Relaxed surfaces of Sr2PtAs2 (Cmc21)

Miller indices refer to the conventional cell with roughly a = 3.9 Å, b = 11.5 Å, c = 11.6 Å. A slab's termination, or an adsorbate's site, needn't be the most stable one. Unless it was free, the lattice is the bulk crystal's, which may come from another functional.

A (130) slab (16 As, 8 Pt and 16 Sr atoms), relaxed in r2SCAN+rVV10 with the first 18 atoms held:
40
Lattice="8.0674 0 0 0 11.7109 0 0 0 25.3117" pbc="T T F"
Sr 5.518 7.335 10.759
As 5.674 4.239 10.926
Pt 0.381 8.733 11.018
Sr 3.307 10.621 11.273
Sr 0.695 4.766 11.357
Pt 3.622 2.878 11.612
As 6.396 10.095 11.703
Sr 6.552 1.48 11.871
As 1.524 1.604 12.248
As 7.66 7.46 13.064
Sr 2.633 7.335 13.441
As 2.788 4.239 13.608
Pt 5.562 8.733 13.7
Sr 5.877 4.766 14.039
Sr 0.421 10.621 13.955
Pt 0.736 2.878 14.294
As 3.51 10.095 14.385
Sr 3.666 1.48 14.553
As 5.346 7.683 7.647
Sr 0.352 7.254 7.858
As 0.723 4.196 8.153
Sr 3.843 4.853 8.424
Pt 3.356 8.65 8.546
Sr 6.216 10.569 8.658
As 1.25 10.034 8.965
Sr 1.637 1.509 9.139
Pt 6.813 3.181 9.089
As 4.669 1.816 9.405
As 2.383 7.466 10.391
As 6.801 1.611 14.921
As 4.516 7.671 15.907
Sr 7.548 7.364 16.173
Pt 2.371 9.037 16.223
As 7.934 4.178 16.346
Sr 2.968 4.713 16.654
Pt 5.828 2.794 16.765
Sr 5.341 10.708 16.888
As 0.394 10.051 17.158
Sr 0.765 1.398 17.454
As 3.839 1.828 17.664

A (021) slab (12 As, 6 Pt and 12 Sr atoms), relaxed in r2SCAN+rVV10 with the first 12 atoms held:
30
Lattice="3.9395 0 0 1.9698 12.9348 0 0 0 29.9439" pbc="T T F"
Sr 3.94 0.032 12.299
Sr 3.94 9.513 12.672
As 1.97 6.861 13.364
Sr 1.97 3.482 13.604
As 1.97 11.016 14.638
Pt 3.94 6.117 14.776
Pt 3.94 12.629 14.87
As 3.94 1.256 15.201
As 1.97 5.264 16.164
Sr 1.97 8.31 16.16
Sr 1.97 2.364 17.271
Sr 1.97 11.845 17.645
Sr 1.97 6.975 8.146
As 3.94 4.463 8.367
Sr 3.94 1.197 8.862
As 3.94 8.817 9.584
Pt 1.97 3.843 9.846
Pt 1.97 10.369 9.922
As 3.94 11.941 10.077
Sr 3.94 5.982 11.241
As 3.94 2.975 11.259
As 3.94 9.185 18.338
Sr 3.94 5.822 18.527
As 1.97 0.41 19.698
Pt 3.94 2.012 19.835
Pt 1.97 8.46 19.8
As 1.97 3.591 20.131
Sr 3.94 10.532 21.019
As 3.94 7.549 21.183
Sr 3.94 4.623 22.062

A (131) slab (16 As, 8 Pt and 16 Sr atoms), relaxed in r2SCAN+rVV10 with the first 17 atoms held:
40
Lattice="8.0674 0 0 2.8857 12.0141 0 0 0 25.3073" pbc="T T F"
Sr 4.256 11.836 10.619
Pt 6.508 1.242 10.679
Sr 8.404 5.777 10.842
Sr 3.581 3.139 10.851
As 7.295 11.873 11.014
Pt 3.266 7.082 11.407
Sr 6.193 8.866 12.077
As 9.282 8.256 12.379
As 5.674 2.124 12.929
As 2.479 5.384 13.117
Sr 9.437 11.237 13.233
Pt 3.622 0.643 13.293
Sr 0.695 2.541 13.465
Sr 5.518 5.179 13.456
As 4.409 11.274 13.628
Pt 8.448 6.484 14.021
Sr 3.307 8.267 14.691
As 3.585 3.334 7.63
As 8.288 6.897 7.869
Sr 4.469 0.564 8.033
Sr 6.697 3.976 8.037
Sr 3.256 6.368 7.989
As 7.51 0.817 8.353
Pt 1.566 2.248 8.391
Pt 6.292 7.547 8.989
Sr 9.267 9.426 9.556
As 4.193 8.771 9.703
As 8.419 2.75 10.425
As 5.271 5.989 10.509
As 6.516 7.735 14.937
As 2.633 1.427 15.567
Pt 3.412 11.906 15.726
As 7.533 4.861 15.861
Sr 5.855 1.88 15.993
Sr 2.495 4.54 16.08
Sr 6.32 10.619 16.104
Pt 5.414 6.165 16.446
As 9.438 10.787 16.398
Sr 8.584 7.578 17.234
As 3.532 6.988 17.604
